Relaxed structures: Pm-3m Ca3PN(110) on F-43m BP(110)

1 cell of Ca3PN(110) on 2 of BP(110), with [001] along [001]; the film is strained by −3.6% and −3.6% in the plane and +1.9% along its normal. The learned potential PET-MAD placed the film on the substrate, for up to three pairs of terminations. DFT then relaxed up to 6 Å on each side of the interface, with the rest of the substrate held and the rest of the film rigid, and the same atoms of each slab alone.

The interface (28 B, 21 Ca, 7 N and 35 P atoms), relaxed in r2SCAN+rVV10:
91
Lattice="0 4.527 0 -6.4021 0 0 0 0 60.48" pbc="T T F"
P -3.201 1.087 7.306
P 0 1.087 7.306
B -4.801 2.029 7.776
B -1.599 2.029 7.776
B -3.201 0.004 9.024
B 0 0.004 9.024
P -4.801 3.427 9.047
P -1.6 3.427 9.047
P -6.401 1.128 10.644
P -3.2 1.128 10.644
B -4.801 2.262 10.657
B -1.599 2.262 10.657
B -3.201 0 12.251
B 0 0 12.251
P -4.802 3.395 12.251
P -1.601 3.395 12.251
P -3.201 1.132 13.851
P 0 1.132 13.851
B -4.802 2.264 13.851
B -1.601 2.264 13.851
B -3.201 0 15.452
B 0 0 15.452
P -4.802 3.395 15.452
P -1.601 3.395 15.452
P -3.201 1.132 17.052
P 0 1.132 17.052
B -4.802 2.264 17.052
B -1.601 2.264 17.052
B -3.201 0 18.653
B 0 0 18.653
P -4.802 3.395 18.653
P -1.601 3.395 18.653
P -3.201 1.132 20.253
P 0 1.132 20.253
B -4.802 2.264 20.253
B -1.601 2.264 20.253
B -3.201 0 21.854
B 0 0 21.854
P -4.802 3.395 21.854
P -1.601 3.395 21.854
P -6.401 1.137 23.451
P -3.201 1.134 23.457
B -4.8 2.268 23.459
B -1.601 2.266 23.459
B -6.4 4.526 25.041
P -4.8 3.394 25.075
P -1.6 3.398 25.071
B -3.201 4.525 25.054
P -6.399 1.14 26.661
P -3.201 1.14 26.68
B -4.797 2.255 26.675
B -1.598 2.255 26.663
B -3.217 4.301 27.997
B -0.001 4.303 27.964
P -4.818 3.347 28.392
P -1.604 3.355 28.395
Ca -0.83 1.131 30.49
Ca -3.402 3.315 31.087
N -2.862 1.059 31.609
P -6.251 3.358 32.139
Ca -4.671 1.073 33.234
Ca -1.564 1.066 33.547
Ca -6.125 3.346 35.076
N -6.172 1.083 35.155
P -2.966 3.346 35.35
Ca -4.556 1.084 36.838
Ca -1.355 1.084 36.838
N -2.956 1.084 38.531
P -6.157 3.347 38.531
Ca -2.956 3.347 38.531
Ca -4.556 1.084 40.224
Ca -1.355 1.084 40.224
N -6.157 1.084 41.917
Ca -6.157 3.347 41.917
P -2.956 3.347 41.917
Ca -4.556 1.084 43.61
Ca -1.355 1.084 43.61
N -2.956 1.084 45.303
P -6.157 3.347 45.303
Ca -2.956 3.347 45.303
Ca -4.556 1.084 46.996
Ca -1.355 1.084 46.996
P -2.987 3.35 48.562
N -6.168 1.084 48.696
Ca -6.108 3.348 48.692
Ca -1.581 1.081 50.186
Ca -4.657 1.085 50.509
P -6.212 3.349 51.766
N -2.794 1.084 52.197
Ca -3.305 3.349 52.442
Ca -0.795 1.088 53.194

The strained slab of Pm-3m Ca3PN(110) alone (21 Ca, 7 N and 7 P atoms), relaxed in r2SCAN+rVV10:
35
Lattice="0 4.527 0 -6.4021 0 0 0 0 35.84" pbc="T T F"
Ca -0.735 1.111 6.644
Ca -3.275 3.374 7.421
N -2.746 1.111 7.618
P -6.179 3.375 8.053
Ca -4.637 1.111 9.336
Ca -1.55 1.109 9.642
N -6.149 1.109 11.125
Ca -6.096 3.373 11.15
P -2.973 3.373 11.225
Ca -4.535 1.109 12.842
Ca -1.334 1.109 12.842
N -2.934 1.109 14.535
P -6.135 3.372 14.535
Ca -2.934 3.372 14.535
Ca -4.535 1.109 16.228
Ca -1.334 1.109 16.228
N -6.135 1.109 17.921
Ca -6.135 3.372 17.921
P -2.934 3.372 17.921
Ca -4.535 1.109 19.614
Ca -1.334 1.109 19.614
N -2.934 1.109 21.306
P -6.135 3.372 21.306
Ca -2.934 3.372 21.306
Ca -4.535 1.109 22.999
Ca -1.334 1.109 22.999
P -2.966 3.375 24.566
N -6.147 1.109 24.699
Ca -6.087 3.373 24.696
Ca -1.559 1.106 26.19
Ca -4.635 1.11 26.512
P -6.19 3.374 27.769
N -2.772 1.109 28.201
Ca -3.283 3.374 28.446
Ca -0.773 1.113 29.198
